Relaxed structures: R-3m CuGaO2(01-12) on F-43m CdS(100)

2 cells of CuGaO2(01-12) on 2 of CdS(100), with [01-1-1] along [001]; the film is strained by −1.0% and −1.9% in the plane and +1.7% along its normal. The learned potential PET-MAD placed the film on the substrate, for up to three pairs of terminations. DFT then relaxed up to 6 Å on each side of the interface, with the rest of the substrate held and the rest of the film rigid, and the same atoms of each slab alone.

The interface (16 Cd, 18 Cu, 18 Ga, 36 O and 16 S atoms), relaxed in r2SCAN+rVV10:
104
Lattice="4.1451 4.1451 0 -4.1451 4.1451 0 0 0 57.6" pbc="T T F"
Cd 0.002 8.282 6.763
S -1.817 4.143 6.963
S 1.823 4.144 6.967
Cd -2.072 2.071 8.457
Cd -2.072 6.214 8.454
S 0.001 2.061 9.939
S 0 6.23 9.939
Cd 0 0 11.389
Cd 0 4.145 11.389
S -2.072 4.145 12.854
S 2.072 4.145 12.854
Cd -2.072 2.072 14.32
Cd 2.073 2.073 14.32
S 0 2.072 15.785
S 0 6.218 15.785
Cd 0 0 17.251
Cd 0 4.145 17.251
S -2.072 4.145 18.716
S 2.072 4.145 18.716
Cd -2.072 2.072 20.182
Cd 2.072 2.072 20.182
S 0 2.072 21.647
S 0 6.218 21.647
Cd 0 0 23.113
Cd 0 4.145 23.113
S 2.055 4.109 24.567
S -2.052 4.197 24.555
Cd -2.07 2.089 25.938
Cd -2.044 6.212 26.112
S -0.058 1.783 27.503
S 0.079 6.543 27.467
Cd 0.098 4.179 27.712
O -2.101 5.802 29.832
O -0.022 3.809 29.938
Ga 0.251 1.947 30.334
Cu -0.86 7.037 30.394
Ga -1.821 4.085 30.506
Cu 1.205 5.026 30.541
O -1.668 2.146 30.875
O -3.769 4.169 30.89
O 0.529 2.245 32.307
O -1.547 4.336 32.388
Ga -1.33 2.451 32.864
Cu 1.767 3.483 32.858
Ga -3.442 4.524 32.86
Cu -0.306 5.575 32.912
O 2.991 4.726 33.425
O 0.938 6.804 33.426
O -0.975 2.82 34.797
O -3.057 4.897 34.796
Ga -0.778 0.95 35.352
Ga -2.851 3.022 35.352
Cu 0.258 4.059 35.352
Cu -1.815 6.131 35.352
O 1.492 5.287 35.908
O -0.581 7.36 35.908
O -0.45 1.286 37.294
O -2.522 3.359 37.294
Cu 0.785 2.514 37.85
Cu -1.287 4.587 37.85
Ga 1.822 5.622 37.85
Ga -0.25 7.695 37.85
O 2.019 3.743 38.406
O -0.053 5.815 38.406
O 2.151 5.959 39.792
O 0.078 8.032 39.792
Cu -0.759 3.042 40.348
Ga 2.35 4.078 40.347
Cu -2.832 5.114 40.348
Ga 0.277 6.15 40.347
O 0.475 4.27 40.904
O -1.598 6.343 40.904
O 2.678 4.415 42.289
O 0.606 6.487 42.289
Cu -0.231 1.497 42.845
Cu -2.304 3.57 42.845
Ga 0.805 4.606 42.845
Ga -1.267 6.678 42.845
O 1.003 2.726 43.401
O -1.07 4.798 43.401
O 1.134 4.943 44.787
O -0.939 7.015 44.787
Cu -1.776 2.025 45.343
Ga 1.333 3.061 45.343
Cu -3.849 4.098 45.343
Ga -0.739 5.133 45.343
O -0.542 3.253 45.899
O -2.615 5.326 45.899
O 1.696 3.421 47.264
O -0.376 5.494 47.264
Ga -0.159 3.639 47.845
Cu 2.936 4.657 47.785
Ga -2.232 5.711 47.845
Cu 0.864 6.729 47.785
O 0.025 1.749 48.33
O -2.048 3.822 48.33
O 0.151 3.946 49.824
O -1.922 6.019 49.824
Ga 0.243 1.966 50.247
Ga -1.829 4.039 50.247
Cu 1.424 5.217 50.267
Cu -0.649 7.29 50.267
O -1.491 2.305 50.886
O -3.564 4.377 50.886

The strained slab of R-3m CuGaO2(01-12) alone (18 Cu, 18 Ga and 36 O atoms), relaxed in r2SCAN+rVV10:
72
Lattice="4.1451 4.1451 0 -4.1451 4.1451 0 0 0 34.56" pbc="T T F"
O -0.022 3.779 6.752
O -2.094 5.852 6.752
Ga 0.313 2.041 7.381
Ga -1.76 4.114 7.381
Cu 1.207 5.008 7.365
Cu -0.865 7.08 7.365
O -1.668 2.133 7.801
O -3.741 4.205 7.801
O 0.535 2.263 9.291
O -1.538 4.336 9.291
Ga -1.354 2.446 9.785
Cu 1.768 3.496 9.844
Ga -3.427 4.519 9.785
Cu -0.304 5.569 9.844
O 3.006 4.734 10.358
O 0.933 6.806 10.358
O -0.972 2.83 11.723
O -3.044 4.902 11.723
Ga -0.769 0.958 12.285
Ga -2.842 3.031 12.285
Cu 0.266 4.067 12.285
Cu -1.806 6.14 12.285
O 1.5 5.296 12.841
O -0.572 7.369 12.841
O -0.441 1.295 14.226
O -2.514 3.368 14.226
Cu 0.794 2.523 14.782
Cu -1.278 4.595 14.782
Ga 1.831 5.631 14.782
Ga -0.242 7.704 14.782
O 2.028 3.751 15.338
O -0.044 5.824 15.338
O 2.159 5.968 16.724
O 0.087 8.041 16.724
Cu -0.75 3.051 17.28
Ga 2.359 4.087 17.28
Cu -2.823 5.123 17.28
Ga 0.286 6.159 17.28
O 0.484 4.279 17.836
O -1.589 6.352 17.836
O 2.687 4.423 19.222
O 0.615 6.496 19.222
Cu -0.223 1.506 19.778
Cu -2.295 3.579 19.778
Ga 0.814 4.614 19.778
Ga -1.258 6.687 19.778
O 1.011 2.734 20.334
O -1.061 4.807 20.334
O 1.142 4.951 21.72
O -0.93 7.024 21.72
Cu -1.767 2.034 22.275
Ga 1.342 3.07 22.275
Cu -3.84 4.106 22.275
Ga -0.731 5.142 22.275
O -0.533 3.262 22.831
O -2.606 5.335 22.831
O 1.705 3.43 24.197
O -0.367 5.503 24.197
Cu 2.945 4.665 24.718
Cu 0.872 6.738 24.718
Ga -0.15 3.648 24.778
Ga -2.223 5.72 24.778
O 0.033 1.758 25.263
O -2.039 3.83 25.263
O 0.159 3.955 26.757
O -1.913 6.028 26.757
Ga 0.252 1.975 27.179
Ga -1.821 4.048 27.179
Cu 1.432 5.226 27.199
Cu -0.64 7.298 27.199
O -1.483 2.313 27.819
O -3.555 4.386 27.819

The interface (16 Cd, 18 Cu, 18 Ga, 36 O and 16 S atoms), relaxed in r2SCAN+rVV10:
104
Lattice="4.1451 4.1451 0 -4.1451 4.1451 0 0 0 60.48" pbc="T T F"
S 1.972 4.136 7.304
Cd 2.097 2.537 9.062
Cd 2.101 5.748 9.05
S 0.008 2.068 10.465
S 0.016 6.221 10.462
Cd -4.126 4.144 11.939
Cd -0.021 4.146 11.934
S -2.072 4.145 13.392
S 2.072 4.145 13.392
Cd -2.072 2.072 14.857
Cd 2.073 2.073 14.857
S 0 2.072 16.323
S 0 6.218 16.323
Cd 0 0 17.788
Cd 0 4.145 17.788
S -2.072 4.145 19.254
S 2.072 4.145 19.254
Cd -2.072 2.072 20.719
Cd 2.072 2.072 20.719
S 0 2.072 22.185
S 0 6.218 22.185
Cd 0 0 23.65
Cd 0 4.145 23.65
S -2.072 4.145 25.116
S 2.072 4.145 25.116
Cd 2.043 2.068 26.543
Cd 2.07 6.208 26.61
S 0.026 2.297 28.049
S -0.057 6.217 28.024
Cd -3.821 4.324 29.204
Cd -0.119 4.4 29.765
S -2.215 3.325 30.672
O 0.474 4.338 31.964
O -1.634 6.408 32.051
Ga -1.431 4.566 32.603
Cu 1.751 5.555 32.661
Cu -0.441 7.673 32.715
Ga 0.802 2.606 32.769
O -3.316 4.795 33.239
O -1.122 2.669 33.258
O -1.016 4.945 34.548
O 1.089 2.904 34.644
Ga -2.883 5.139 35.15
Cu 0.224 6.183 35.117
Ga -0.815 3.083 35.155
Cu 2.319 4.138 35.185
O -0.595 1.22 35.74
O -2.688 3.271 35.718
O -0.437 3.462 37.081
O -2.5 5.524 37.078
Ga -0.233 1.581 37.644
Ga -2.306 3.654 37.644
Cu 0.802 4.691 37.644
Cu -1.27 6.763 37.644
O 2.037 5.919 38.2
O -0.036 7.992 38.2
O 0.095 1.918 39.585
O -1.977 3.991 39.585
Ga -1.778 2.109 40.141
Cu 1.33 3.146 40.141
Ga -3.851 4.182 40.141
Cu -0.742 5.218 40.141
O 2.564 4.374 40.697
O 0.492 6.447 40.697
O -1.45 2.446 42.083
O -3.522 4.519 42.083
Cu -0.214 3.674 42.639
Ga 2.895 4.71 42.639
Cu -2.287 5.746 42.639
Ga 0.822 6.782 42.639
O 1.02 4.902 43.195
O -1.053 6.975 43.195
O 3.223 5.047 44.581
O 1.151 7.119 44.581
Cu 0.313 2.129 45.137
Cu -1.759 4.202 45.137
Ga 1.35 5.238 45.137
Ga -0.722 7.31 45.137
O 1.548 3.358 45.693
O -0.525 5.43 45.693
O 1.679 5.574 47.078
O -0.394 7.647 47.078
Cu -1.231 2.657 47.634
Ga 1.878 3.693 47.634
Cu -3.304 4.729 47.634
Ga -0.195 5.765 47.634
O 0.003 3.885 48.19
O -2.07 5.958 48.19
O 2.241 4.053 49.556
O 0.169 6.126 49.556
Cu -0.664 1.144 50.077
Cu -2.737 3.216 50.077
Ga 0.386 4.271 50.137
Ga -1.687 6.343 50.137
O 0.57 2.381 50.622
O -1.503 4.454 50.622
O 0.696 4.578 52.116
O -1.377 6.651 52.116
Ga 0.788 2.598 52.538
Ga -1.284 4.671 52.538
Cu 1.969 5.849 52.558
Cu -0.104 7.922 52.558
O -0.946 2.937 53.178
O -3.019 5.009 53.178
